Relaxed structures: CdPb on amorphous HfO2

The learned potential PET-MAD made the oxide and the electrode by melting and quenching. DFT then relaxed the atoms toward forces of 0.1 eV/Å.

A periodic stack of oxide and electrode (Cd24Hf42O84Pb23), relaxed in r2SCAN:
173
Lattice="10.5 0 0 0 10.5 0 0 0 27.5827" pbc="T T T"
O 8.503 2.93 0.1
Hf 3.548 5.581 0.058
Hf 5.062 0.009 0.305
O 0.861 2.047 0.829
O 6.609 9.071 0.783
Hf 6.553 6.927 0.937
O 10.277 7.612 1.074
O 8.633 0.629 1.536
O 0.228 4.532 1.515
O 5.175 5.564 1.46
O 3.021 4.158 1.553
O 2.774 6.739 1.589
O 1.485 9.791 1.598
O 4.212 9.353 1.72
Hf 9.961 9.521 1.9
O 5.666 0.998 2.068
O 8.14 6.276 2.175
Hf 1.562 3.107 2.449
Hf 10.093 6.128 2.485
Hf 2.692 8.55 2.671
O 6.134 7.558 2.863
Hf 6.455 9.545 2.879
Hf 3.907 5.328 3.017
O 8.455 8.721 3.01
Hf 8.724 1.753 3.308
O 2.574 1.594 3.382
O 0.779 7.543 3.464
O 10.174 0.168 3.594
Hf 4.57 1.604 3.641
O 10.459 2.872 3.673
O 4.892 3.657 3.675
O 2.171 4.548 3.994
O 3.739 7.124 4.032
O 7.631 3.259 4.079
O 7.48 0.464 4.151
Hf 7.706 7.03 4.208
O 4.865 10.158 4.178
O 9.285 5.56 4.316
O 2.076 9.51 4.502
Hf 1.067 0.872 4.969
O 6.877 8.768 5.044
O 6.148 5.972 5.099
Hf 6.051 3.842 5.449
Hf 0.875 8.089 5.407
O 9.485 1.629 5.504
Hf 9.271 3.799 5.481
O 9.318 7.974 5.46
O 5.348 1.827 5.567
Hf 8.738 9.991 5.552
Hf 4.268 6.888 5.924
O 2.068 2.292 5.969
Hf 2.162 4.249 5.993
Hf 5.732 10.15 6.031
O 4.182 4.789 6.225
O 2.222 6.774 6.209
O 0.285 9.937 6.235
O 0.3 4.467 6.515
O 7.662 3.988 6.593
O 4.662 8.651 6.752
O 7.472 10.405 6.971
Pb 5.177 2.85 9.216
Pb 8.444 2.208 9.336
Pb 2.378 4.845 9.51
Cd 5.465 5.883 9.502
Pb 10.468 10.217 9.736
Pb 3.204 7.97 9.75
Cd 9.91 4.589 10.348
Cd 8.145 6.664 10.433
Cd 0.394 7.306 10.425
Pb 3.273 0.526 10.562
Cd 1.003 2.416 10.832
Pb 6.069 8.528 11.06
Pb 6.416 0.978 11.63
Pb 6.935 4.206 11.717
Pb 3.677 3.45 12.011
Cd 8.947 9.088 12.131
Cd 9.099 1.774 12.392
Cd 4.501 6.388 12.418
Cd 2.124 8.026 12.625
Pb 1.044 0.157 13.007
Cd 10.109 6.327 13.098
Cd 7.203 7.022 13.523
Cd 4.293 0.837 13.842
Pb 0.536 3.528 14.082
Cd 2.485 5.804 14.358
Pb 6.967 9.819 15.131
Cd 8.586 4.831 15.255
Cd 3.63 3.209 15.427
Pb 3.832 8.817 15.573
Cd 2.05 0.786 15.875
Pb 6.559 2.536 15.941
Pb 5.602 5.845 15.9
Pb 0.936 7.729 16.351
Cd 8.398 7.349 16.477
Pb 9.839 10.453 16.5
Cd 1.812 4.749 17.063
Pb 9.959 2.988 17.27
Cd 4.572 0.766 17.462
Pb 5.962 8.484 17.914
Cd 4.351 3.888 18.156
Cd 7.57 1.072 18.372
Pb 7.299 4.498 18.409
Cd 2.07 2.03 18.503
Cd 10.17 5.98 18.521
Cd 9.006 8.69 19.022
Pb 1.356 9.478 19.014
Pb 3.686 6.788 19.252
O 5.408 1.445 20.418
O 8.151 0.003 20.694
Hf 4.093 2.8 20.927
O 5.699 8.887 21.035
O 10.373 5.035 21.06
O 2.759 4.399 21.342
O 7.443 6.462 21.326
O 4.62 6.529 21.403
Hf 0.982 3.447 21.538
Hf 6.323 0.136 21.574
Hf 9.878 10.424 21.695
O 2.628 1.844 21.853
O 10.175 1.907 21.87
O 1.341 9.849 22.145
O 5.178 3.888 22.276
Hf 9.031 5.89 22.272
Hf 6.121 7.524 22.383
O 9.659 8.315 22.404
Hf 3.783 5.466 22.841
O 7.096 1.488 22.966
O 8.49 4.009 22.953
O 4.766 0.347 23.121
O 2.017 6.292 23.242
Hf 1.079 8.072 23.207
Hf 2.819 0.322 23.262
O 6.889 9.352 23.385
Hf 6.653 3.339 23.483
O 0.808 3.503 23.513
O 9.464 0.22 23.639
O 7.764 6.912 23.884
O 2.843 8.88 23.914
Hf 9.621 2.302 24.038
O 10.194 6.206 23.992
O 4.779 6.954 23.988
O 3.222 4.252 24.435
Hf 8.69 8.786 24.38
Hf 6.283 0.49 24.758
O 5.306 2.379 24.888
Hf 1.239 5.067 24.869
O 0.28 8.692 24.861
O 2.354 1.17 25.01
O 6.849 4.609 25.016
O 7.849 2.198 25.177
O 9.736 4.004 25.357
Hf 8.555 5.812 25.511
Hf 3.85 8.067 25.537
O 7.864 10.089 25.689
Hf 3.509 2.757 25.804
O 4.968 9.77 25.866
O 10.352 1.629 26.062
O 2.38 6.575 26.064
O 8.885 7.695 26.139
O 1.885 3.86 26.534
O 0.025 5.779 26.624
Hf 6.711 3.492 26.681
O 2.216 9.079 26.659
Hf 0.44 7.815 26.769
O 6.453 1.309 27.026
O 4.726 3.932 26.976
O 4.869 7.054 27.01
Hf 1.513 0.441 27.102
Hf 8.6 0.897 27.059
O 7.453 5.439 27.244
Hf 10.418 3.591 27.293
O 3.426 1.22 27.387
O 10.14 9.901 27.378

A periodic stack of oxide and electrode (Cd24Hf42O84Pb23), relaxed in r2SCAN:
173
Lattice="10.5 0 0 0 10.5 0 0 0 27.2155" pbc="T T T"
O 6.635 9.098 0.107
Hf 7.533 0.395 0.349
O 4.61 1.497 0.316
O 9.25 8.324 0.288
O 7.19 2.339 0.673
Hf 2.426 7.777 0.847
O 0.961 6.088 0.891
O 3.758 9.394 0.974
O 3.911 3.707 1.297
O 9.209 0.208 1.511
O 9.544 3.617 1.625
O 2.274 1.443 1.671
O 6.146 4.465 1.762
O 4.057 6.926 1.794
O 6.871 7.15 1.756
Hf 5.439 8.656 1.78
Hf 0.196 1.725 1.867
O 1.34 8.752 2.146
O 6.461 10.402 2.17
Hf 4.129 1.845 2.289
Hf 9.879 8.796 2.298
Hf 7.589 3.308 2.526
Hf 0.131 5.137 2.567
O 9.359 6.771 2.613
Hf 4.247 5.116 2.667
O 2.207 5.313 3.179
O 0.431 0.42 3.447
O 6.093 2.112 3.398
O 0.661 3.133 3.404
O 8.669 1.871 3.65
O 3.641 0.43 3.702
Hf 7.469 6.892 3.69
O 8.363 8.961 3.76
O 3.707 3.225 3.862
O 8.166 4.811 3.885
O 5.796 8.345 3.884
Hf 7.238 0.388 4.039
O 5.538 5.615 4.213
O 0.379 8.329 4.311
Hf 1.954 9.96 4.49
O 0.267 5.391 4.737
Hf 1.972 3.825 4.783
O 3.002 8.182 4.754
Hf 10.178 1.504 5.141
O 5.786 0.232 5.417
O 1.979 1.888 5.398
Hf 1.529 6.859 5.364
Hf 4.146 1.552 5.475
O 8.466 6.972 5.478
O 8.653 0.218 5.593
Hf 4.792 8.784 5.611
Hf 8.815 4.918 5.822
Hf 9.506 8.79 5.774
O 2.843 5.358 5.875
O 9.879 3.239 6.037
O 0.587 10.266 6.002
Hf 5.124 5.176 6.124
O 3.376 10.242 6.193
O 4.558 3.22 6.409
O 7.017 4.759 6.541
O 5.002 7.14 6.627
O 0.397 7.571 6.75
Cd 7.32 9.281 8.126
Cd 1.893 10.191 8.191
Pb 10.079 1.581 9.128
Pb 0.699 4.538 9.074
Pb 3.016 2.344 9.243
Pb 8.607 6.542 9.435
Pb 1.477 7.491 9.467
Cd 4.29 9.964 9.965
Pb 6.617 1.455 10.244
Cd 9.666 9.233 10.219
Cd 8.695 3.821 10.748
Pb 5.389 4.324 10.724
Cd 6.926 8.984 11.147
Cd 1.513 0.406 11.152
Pb 4.479 7.245 11.17
Cd 1.907 3.661 11.847
Cd 9.254 1.28 12.11
Pb 0.197 6.194 12.079
Pb 4.107 1.608 12.265
Pb 7.489 6.278 12.417
Cd 2.119 8.566 12.725
Cd 7.455 3.325 13.37
Cd 6.675 0.362 13.473
Pb 9.426 9.005 13.466
Cd 4.744 4.515 13.682
Cd 1.104 0.587 13.986
Cd 10.295 3.673 13.958
Cd 4.235 7.306 14.286
Cd 2.423 2.898 14.949
Cd 6.022 2.314 15.597
Pb 0.181 6.186 15.732
Pb 7.605 7.373 15.697
Cd 1.856 8.819 15.765
Pb 4.592 10.092 15.96
Pb 8.278 0.095 16.174
Cd 3.443 5.153 16.166
Pb 8.843 3.116 16.56
Pb 0.954 0.919 16.959
Cd 4.91 7.332 17.15
Cd 5.982 4.553 17.505
Pb 3.928 2.24 17.599
Pb 1.157 3.982 17.897
Pb 9.96 8.71 17.979
Pb 8.677 5.74 18.203
Pb 2.064 6.975 18.215
Cd 6.583 9.443 18.226
Cd 5.991 6.832 19.638
O 6.759 0.105 20.452
O 8.797 3.027 20.479
O 1.736 2.733 20.59
Hf 3.58 2.192 20.857
O 5.557 2.917 20.896
O 4.653 8.255 21.082
O 4.858 5.562 21.238
O 0.335 0.461 21.267
Hf 7.31 1.873 21.263
Hf 8.476 4.956 21.332
O 3.735 0.387 21.431
O 2.031 6.227 21.399
O 7.455 6.718 21.396
Hf 0.068 2.431 21.615
O 10.364 4.667 21.711
Hf 5.431 9.949 21.753
O 9.848 7.833 21.983
Hf 3.658 6.935 22.167
O 7.354 3.812 22.586
Hf 5.315 4.244 22.558
Hf 0.231 9.588 22.585
O 8.809 1.533 22.657
Hf 0.562 6.317 22.681
O 3.705 2.933 22.757
O 6.244 1.102 22.88
O 1.871 8.306 22.894
Hf 8.002 7.686 23.093
O 6.296 8.9 23.32
O 8.899 5.846 23.445
O 0.924 2.577 23.456
O 3.752 5.26 23.558
O 8.993 9.444 23.656
O 6.222 5.734 23.938
O 4.12 7.724 24.133
O 1.349 5.302 24.201
Hf 7.575 1.519 24.374
Hf 2.554 3.583 24.36
O 0.762 10.23 24.503
Hf 7.821 4.649 24.837
O 9.003 3.003 24.91
O 0.308 7.524 24.922
Hf 2.332 8.528 24.895
O 6.429 3.059 25.078
Hf 0.222 1.915 25.334
Hf 4.656 5.972 25.284
O 7.842 7.985 25.258
Hf 5.644 9.1 25.288
O 2.454 1.813 25.431
O 3.779 9.879 25.483
O 6.506 0.373 25.647
Hf 9.734 9.119 25.618
O 4.001 4.141 25.85
O 8.97 0.576 25.869
O 0.885 3.749 26.029
Hf 0.566 5.694 26.114
O 2.637 6.83 26.146
O 9.017 5.675 26.263
O 6.503 5.207 26.448
O 5.424 7.416 26.432
O 1.548 9.191 26.718
Hf 2.712 0.565 26.972
Hf 7.521 7.033 27.037
Hf 5.495 3.422 27.127
O 0.645 1.198 27.165

A periodic stack of oxide and electrode (Cd24Hf42O84Pb23), relaxed in r2SCAN:
173
Lattice="10.5 0 0 0 10.5 0 0 0 27.326" pbc="T T T"
O 6.806 1.086 0.129
O 1.521 0.907 0.233
Hf 3.198 10.277 0.198
Hf 1.417 4.556 0.392
O 8.243 3.173 0.777
Hf 6.444 9.742 0.965
O 10.315 6.028 1.133
O 7.647 5.674 1.327
O 2.377 6.239 1.288
O 0.226 3.246 1.357
O 5.343 3.026 1.527
O 4.941 6.321 1.532
Hf 0.107 1.046 1.624
O 3.034 3.838 1.619
O 7.869 8.185 1.609
O 4.49 0.388 1.734
O 10.352 9.438 1.701
Hf 7.056 2.048 1.94
O 2.55 9.239 1.888
Hf 1.046 7.804 1.96
Hf 9.187 4.502 2.103
O 7.864 0.18 2.197
O 5.591 8.691 2.531
O 1.857 1.306 2.684
Hf 6.644 6.837 2.699
Hf 3.9 2.258 2.933
Hf 3.648 5.558 3.005
O 8.626 2.674 3.24
Hf 8.856 9.338 3.343
Hf 3.905 9.331 3.423
O 2.759 7.45 3.483
O 5.902 1.674 3.63
O 10.36 4.967 3.723
O 10.418 7.758 3.725
O 10.194 0.475 3.756
O 7.679 5.195 3.764
O 4.571 3.94 3.969
O 5.219 6.514 4.159
O 7.843 7.788 4.188
O 3.762 0.663 4.316
Hf 1.587 0.861 4.629
O 2.381 2.811 4.637
O 2.473 5.353 4.759
O 7.88 0.051 4.882
Hf 9.219 6.332 4.86
Hf 8.9 1.798 5.012
O 2.059 9.4 4.959
O 5.247 9.197 5.158
Hf 5.786 0.744 5.385
Hf 1.982 7.374 5.415
Hf 0.792 4.114 5.492
Hf 7.056 4.375 5.559
O 0.265 2.029 5.751
O 9.118 4.12 5.782
O 7.158 2.363 5.907
Hf 3.758 3.803 5.971
O 0.364 6.218 6.037
Hf 5.556 7.317 5.986
O 7.571 6.26 6.247
O 4.563 2.034 6.425
O 5.343 4.992 6.433
O 3.653 7.259 6.406
O 2.077 4.045 7.033
Pb 9.598 9.526 8.03
Pb 6.368 9.45 8.312
Cd 8.524 6.55 8.537
Cd 0.874 7.162 8.507
Cd 4.446 1.327 8.781
Pb 3.264 8.845 9.133
Cd 10.042 1.55 9.634
Pb 1.721 3.716 9.649
Pb 5.523 6.676 9.912
Pb 5.488 3.608 10.327
Pb 8.999 4.274 10.347
Cd 2.258 0.99 10.605
Cd 7.868 8.404 10.625
Pb 7.231 0.962 10.656
Pb 0.351 9.112 11.072
Cd 1.123 6.183 11.171
Cd 3.529 7.62 11.959
Pb 4.651 10.408 12.148
Pb 3.376 4.552 12.364
Cd 9.266 6.584 12.646
Cd 9.976 1.33 12.66
Cd 7.163 4.301 12.723
Cd 6.393 7.162 12.945
Cd 0.295 3.99 13.05
Cd 8.143 9.677 13.139
Cd 2.317 1.778 13.364
Pb 1.815 8.989 14.156
Pb 6.627 1.838 14.573
Cd 4.039 6.656 14.628
Cd 5.761 9.257 14.855
Cd 0.669 5.98 15.08
Cd 8.68 7.723 15.324
Pb 3.663 3.614 15.522
Pb 6.647 4.98 15.611
Cd 9.046 0.199 15.706
Cd 3.725 0.538 15.665
Pb 0.433 2.678 15.935
Cd 2.485 7.351 16.956
Cd 8.138 2.881 17.102
Pb 5.9 7.645 17.239
Pb 1.213 9.977 17.261
Pb 9.365 5.722 17.521
Pb 6.417 0.476 17.697
Pb 1.921 4.675 17.897
Pb 8.778 8.866 18.136
Pb 3.394 1.696 18.404
Cd 3.841 9.127 18.794
O 1.35 6.88 20.834
O 4.512 4.587 20.867
O 4.374 8.165 20.883
O 1.197 10.33 21.117
O 1.631 3.197 21.211
O 6.933 6.431 21.277
O 9.703 4.856 21.351
O 6.865 2.951 21.534
Hf 1.153 5.057 21.667
Hf 4.793 6.332 21.755
Hf 0.938 8.486 21.845
O 9.447 8.526 21.791
Hf 0.928 1.537 22.034
Hf 7.897 4.738 22.019
O 6.737 10.092 22.036
O 3.983 1.144 22.169
Hf 4.896 3.135 22.184
Hf 4.608 9.642 22.244
O 9.492 1.575 22.286
Hf 7.651 8.126 22.332
Hf 7.562 1.431 22.849
O 3.047 5.832 22.809
O 2.698 9.071 23.023
O 5.565 7.809 23.148
O 5.768 4.955 23.162
O 8.323 6.206 23.508
O 5.787 1.996 23.735
O 0.81 4.789 23.659
O 0.647 7.564 23.756
O 1.746 1.629 23.867
O 3.692 3.385 23.945
O 7.995 3.58 23.863
O 7.716 8.762 24.237
O 4.959 10.067 24.265
Hf 3.877 1.327 24.409
Hf 2.681 4.989 24.593
O 8.091 0.88 24.762
Hf 10.091 6.083 24.751
Hf 6.892 4.983 24.861
Hf 1.989 8.651 24.895
O 0.317 10.07 24.912
Hf 5.792 8.458 25.092
O 3.738 7.449 25.175
O 2.734 10.43 25.5
Hf 8.99 9.73 25.578
Hf 0.845 1.538 25.713
O 9.995 2.933 25.701
O 8.636 5.32 26.009
O 1.244 5.761 25.983
O 6.383 6.658 26.028
O 9.643 7.751 26.031
O 6.281 3.582 26.143
Hf 8.15 2.372 26.209
O 2.178 3.258 26.287
O 3.873 5.176 26.386
O 4.238 1.532 26.468
O 7.333 8.958 26.65
O 9.519 0.773 26.99
O 2.15 8.358 27.004
Hf 4.467 3.354 27.115
O 4.828 8.902 27.099
Hf 3.776 7.035 27.224
Hf 8.152 6.966 27.171

A periodic stack of oxide and electrode (Cd24Hf42O84Pb23), relaxed in r2SCAN:
173
Lattice="10.5 0 0 0 10.5 0 0 0 27.3338" pbc="T T T"
O 9.499 0.567 0.025
Hf 5.661 4.572 0.041
O 4.727 0.535 0.226
O 9.056 8.549 0.162
Hf 3.219 2.154 0.33
Hf 3.146 7.261 0.251
O 1.262 1.609 0.674
Hf 7.393 7.369 0.766
O 8.892 3.071 0.962
O 9.145 6.21 1.091
O 1.456 6.574 1.233
O 7.215 10.366 1.166
O 3.221 8.957 1.443
O 5.521 3.01 1.483
O 4.015 5.855 1.476
Hf 7.33 1.921 1.753
O 6.786 5.507 1.755
O 5.675 7.943 1.772
O 0.732 9.697 1.761
O 2.955 3.563 1.853
Hf 5.096 9.957 1.859
Hf 9.251 9.708 2.046
O 3.406 1.046 2.325
Hf 8.941 4.656 2.293
Hf 2.102 5.309 2.646
O 8.138 8.102 2.61
O 0.336 4.022 2.783
O 8.763 0.894 2.974
O 5.897 1.087 3.107
Hf 5.32 6.148 3.062
Hf 2.229 10.098 3.131
O 7.691 3.293 3.158
Hf 4.311 2.782 3.295
O 4.358 9.62 3.804
O 3.435 6.427 3.942
O 1.146 1.029 4.097
O 5.543 4.364 4.128
O 9.791 9.237 4.139
O 8.554 5.567 4.175
O 2.665 3.94 4.322
O 0.902 6.067 4.254
Hf 0.832 2.929 4.445
Hf 7.87 7.957 4.546
O 5.935 7.341 4.603
O 2.129 8.898 4.885
Hf 8.922 0.678 5.04
O 9.415 2.691 5.019
O 7.347 9.8 4.981
Hf 5.544 0.464 5.138
O 4.213 1.869 5.051
Hf 7.38 3.682 5.111
Hf 4.093 8.174 5.376
O 7.118 1.756 5.651
Hf 2.287 5.61 5.705
Hf 0.325 8.683 5.843
Hf 9.797 5.593 5.876
O 0.816 4.182 6.14
O 9.081 7.522 6.05
O 4.874 9.59 6.421
O 10.032 10.355 6.483
O 8.209 4.661 6.598
O 3.684 6.698 6.62
O 0.889 6.813 6.672
Pb 3.226 2.973 8.729
Cd 4.135 5.855 9.045
Pb 2.313 10.317 9.006
Pb 5.448 0.48 9.119
Pb 10.469 1.996 9.068
Cd 6.159 3.662 9.254
Cd 6.812 6.508 9.771
Pb 1.882 7.536 10.03
Pb 8.837 4.389 10.341
Cd 7.825 1.5 10.495
Pb 1.408 4.617 10.816
Cd 9.46 7.143 11.128
Pb 6.937 9.055 11.208
Pb 10.06 10.031 11.156
Pb 2.089 1.582 11.558
Cd 3.87 9.373 11.623
Cd 5.002 2.435 11.701
Cd 4.895 6.65 11.951
Cd 6.907 4.713 12.659
Pb 9.723 2.56 12.821
Cd 2.282 7.286 13.079
Cd 7.049 1.496 13.554
Pb 3.182 4.38 13.648
Cd 1.76 9.992 13.839
Cd 10.103 7.964 13.955
Cd 4.765 10.387 14.292
Cd 5.697 3.791 15.134
Cd 0.529 3.546 15.373
Pb 8.18 6.005 15.377
Pb 7.589 9.363 15.368
Cd 2.734 1.651 15.497
Pb 4.944 6.889 15.496
Cd 1.755 6.111 15.726
Pb 10.353 0.589 16.176
Pb 8.102 2.752 16.532
Cd 3.403 4.2 17.123
Pb 0.484 8.224 17.172
Cd 5.066 9.357 17.165
Pb 5.086 1.738 17.33
Pb 10.172 5.14 17.776
Pb 6.309 5.181 18.011
Cd 8.245 7.663 17.997
Cd 7.796 0.057 18.114
Cd 2.499 10.126 18.203
Pb 3.424 7.026 18.301
Pb 1.317 2.374 18.373
Cd 6.023 8.059 19.573
O 8.758 1.272 19.833
O 0.147 9.01 20.553
Hf 10.319 0.394 20.832
O 7.719 4.165 20.947
O 5.728 2.177 21.267
Hf 7.717 2.272 21.291
O 1.355 5.985 21.28
O 2.977 4.128 21.461
O 6.138 9.478 21.498
O 5.503 5.928 21.563
Hf 3.571 6.172 21.628
O 3.47 8.167 21.588
Hf 10.45 7.363 21.681
O 8.385 7.559 21.727
O 3.225 0.832 21.964
O 8.715 0.058 22.062
O 9.952 2.608 22.102
Hf 0.908 4.141 22.216
Hf 7.413 5.666 22.207
Hf 4.112 2.66 22.257
Hf 4.34 9.706 22.349
O 9.629 5.435 22.542
O 0.67 0.48 22.731
Hf 7.482 9.01 22.872
O 0.668 7.98 23.349
O 7.538 1.921 23.351
O 2.274 2.854 23.541
Hf 9.478 1.176 23.743
O 3.341 6.325 23.684
O 6.91 7.142 23.71
O 4.756 3.848 23.809
O 7.496 4.536 23.913
Hf 2.173 0.914 24.009
O 5.612 9.22 24.032
O 3.014 9.526 24.004
O 4.504 1.268 24.122
O 0.983 4.808 24.078
O 8.55 9.925 24.522
Hf 9.43 4.925 24.61
Hf 2.154 7.75 24.563
Hf 6.299 2.798 24.706
O 9.449 2.814 25.054
Hf 2.963 4.465 25.08
O 0.455 0.812 25.254
O 9.48 6.777 25.277
Hf 5.684 7.23 25.255
Hf 4.722 10.353 25.6
O 6.557 0.923 25.764
O 1.999 6.217 26.026
O 3.983 8.309 25.984
O 2.765 0.558 26.105
O 4.429 5.764 26.127
O 4.355 3.26 26.345
O 1.891 3.298 26.355
O 6.967 3.543 26.405
O 1.283 8.457 26.426
Hf 7.931 10.115 26.403
O 6.505 8.684 26.503
O 10.22 4.741 26.607
O 6.806 6.191 26.583
Hf 10.401 2.772 26.842
Hf 10.475 6.747 26.958
Hf 0.97 10.37 27.041

A periodic stack of oxide and electrode (Cd24Hf42O84Pb23), relaxed in r2SCAN:
173
Lattice="10.5 0 0 0 10.5 0 0 0 27.3008" pbc="T T T"
Hf 5.499 4.01 0.007
Hf 0.79 1.336 0.255
Hf 9.822 8.622 0.432
Hf 7.291 1.222 0.652
O 9.26 2.1 0.664
O 5.281 2.049 0.828
O 7.368 5.098 0.788
O 0.731 9.957 1.084
O 8.455 10.048 1.236
O 8.47 7.442 1.352
O 10.071 4.544 1.451
O 5.898 10.109 1.517
O 0.501 7.497 1.72
O 3.348 9.203 1.677
O 2.084 5.314 1.794
O 6.117 7.204 1.815
O 5.108 4.507 1.946
O 0.803 2.14 2.135
O 7.323 2.646 2.226
Hf 7.404 8.784 2.454
Hf 9.312 2.97 2.644
Hf 1.628 8.864 2.729
O 3.464 1.169 2.799
Hf 6.727 5.457 2.797
Hf 5.087 2.65 2.853
Hf 0.523 5.667 2.863
Hf 4.614 10.047 3.171
O 8.691 4.875 3.554
O 0.932 10.443 3.723
Hf 1.829 1.982 3.789
O 5.808 1.143 4.016
O 0.653 3.812 4.028
O 6.063 8.981 4.033
O 8.721 9.111 4.017
O 8.9 1.713 4.141
O 3.504 3.203 4.127
O 0.919 7.308 4.195
O 3.261 8.915 4.23
O 6.158 3.921 4.315
O 7.099 6.678 4.437
Hf 9.81 0.106 4.987
O 4.284 5.953 5.101
Hf 7.062 2.054 5.447
O 0.743 1.683 5.558
Hf 8.262 5.4 5.57
Hf 3.886 7.712 5.726
Hf 7.281 8.646 5.657
Hf 4.278 4.072 5.757
O 10.269 5.461 5.917
O 7.816 0.142 6.006
O 8.454 3.462 6.12
Hf 0.515 3.587 6.207
Hf 0.384 7.45 6.167
O 8.649 7.321 6.396
O 0.073 9.396 6.384
O 5.491 2.617 6.482
O 2.382 3.958 6.455
O 5.524 8.442 6.628
O 2.256 7.474 6.754
Cd 1.508 10.219 8.161
Cd 5.698 5.471 8.353
Cd 4.308 9.711 8.434
Cd 3.294 1.767 9.13
Pb 6.33 1.548 9.307
Pb 0.465 3 9.338
Pb 8.327 4.58 9.573
Pb 0.918 6.188 9.638
Cd 8.929 7.681 9.573
Pb 9.495 0.185 9.953
Cd 6.693 9.187 10.091
Pb 3.389 4.435 10.344
Pb 4.021 7.542 10.515
Cd 6.033 3.63 11.345
Pb 1.271 8.907 11.263
Pb 6.774 6.605 11.569
Pb 4.376 0.069 11.728
Pb 1.599 1.686 11.926
Cd 7.307 0.885 12.11
Cd 9.213 3.023 12.112
Cd 9.844 5.887 12.106
Cd 8.963 8.935 12.677
Cd 2.34 6.116 12.848
Cd 3.714 3.512 13.363
Cd 6.223 8.979 13.917
Cd 6.451 3.156 14.095
Cd 0.213 7.401 14.43
Cd 8.263 0.654 14.72
Pb 0.795 0.048 14.799
Pb 8.776 4.809 14.881
Pb 1.157 3.371 15.132
Pb 5.492 5.965 15.368
Cd 2.642 6.347 15.692
Pb 3.657 9.349 15.696
Pb 4.33 2.006 16.151
Pb 8.17 7.682 16.353
Cd 6.25 10.164 16.712
Cd 7.223 2.389 16.883
Cd 0.161 5.899 17.215
Cd 9.117 0.114 17.359
Pb 0.96 8.636 17.358
Pb 1.553 1.267 17.662
Pb 9.7 3.295 17.903
Pb 2.595 4.309 17.942
Pb 5.613 4.418 18.154
Cd 8.236 5.889 18.91
Cd 7.048 9.199 19.166
O 1.809 1.902 20.712
O 8.377 4.293 20.744
O 8.061 7.793 20.729
O 0.007 6.129 21.095
O 4.86 7.57 21.097
O 9.759 10.078 21.208
Hf 1.26 0.115 21.277
O 6.982 1.789 21.266
O 4.617 2.82 21.348
Hf 6.554 3.791 21.284
O 1.456 8.561 21.281
O 6.341 9.819 21.295
O 3.433 10.307 21.345
Hf 9.911 7.9 21.693
Hf 5.096 0.893 21.983
O 2.545 4.884 22.019
Hf 3.435 8.419 22.013
Hf 8.079 0.28 22.113
Hf 2.662 2.95 22.129
Hf 9.643 4.811 22.207
O 6.206 5.613 22.18
Hf 6.585 7.705 22.151
O 0.293 3.15 22.558
O 8.627 6.521 22.984
O 1.241 0.421 23.243
O 7.296 3.672 23.262
O 7.771 9.127 23.297
O 3.776 1.61 23.407
O 4.762 9.003 23.547
O 6.421 0.783 23.576
O 8.982 1.294 23.587
O 10.382 8.345 23.612
O 2.505 7.633 23.724
Hf 2.224 5.489 23.844
O 0.238 5.526 23.944
O 4.267 5.683 24.026
Hf 6.238 5.248 24.206
Hf 0.221 2.185 24.33
O 2.212 3.328 24.299
O 6.269 7.307 24.339
Hf 1.242 9.343 24.735
Hf 7.425 2.201 24.763
Hf 9.508 6.872 24.928
Hf 6.505 9.553 24.871
O 9.201 3.207 25.124
O 5.476 3.341 25.096
Hf 4.156 7.393 25.197
Hf 3.772 2.217 25.36
O 7.9 5.571 25.604
O 0.386 0.519 25.674
O 4.967 0.558 25.707
O 2.553 6.165 25.904
O 2.955 9.032 25.897
O 7.525 0.478 25.996
O 0.29 8.205 26.037
O 8.216 8.199 26.139
O 5.352 5.878 26.38
O 10.322 5.714 26.503
O 5.462 8.541 26.488
O 0.76 3.175 26.592
O 7.247 2.975 26.715
O 3.496 3.761 26.833
O 2.748 1.121 26.923
Hf 9.065 4.176 26.939
Hf 1.76 4.881 27.184
Hf 6.929 6.957 27.152
Hf 4.078 10.067 27.221
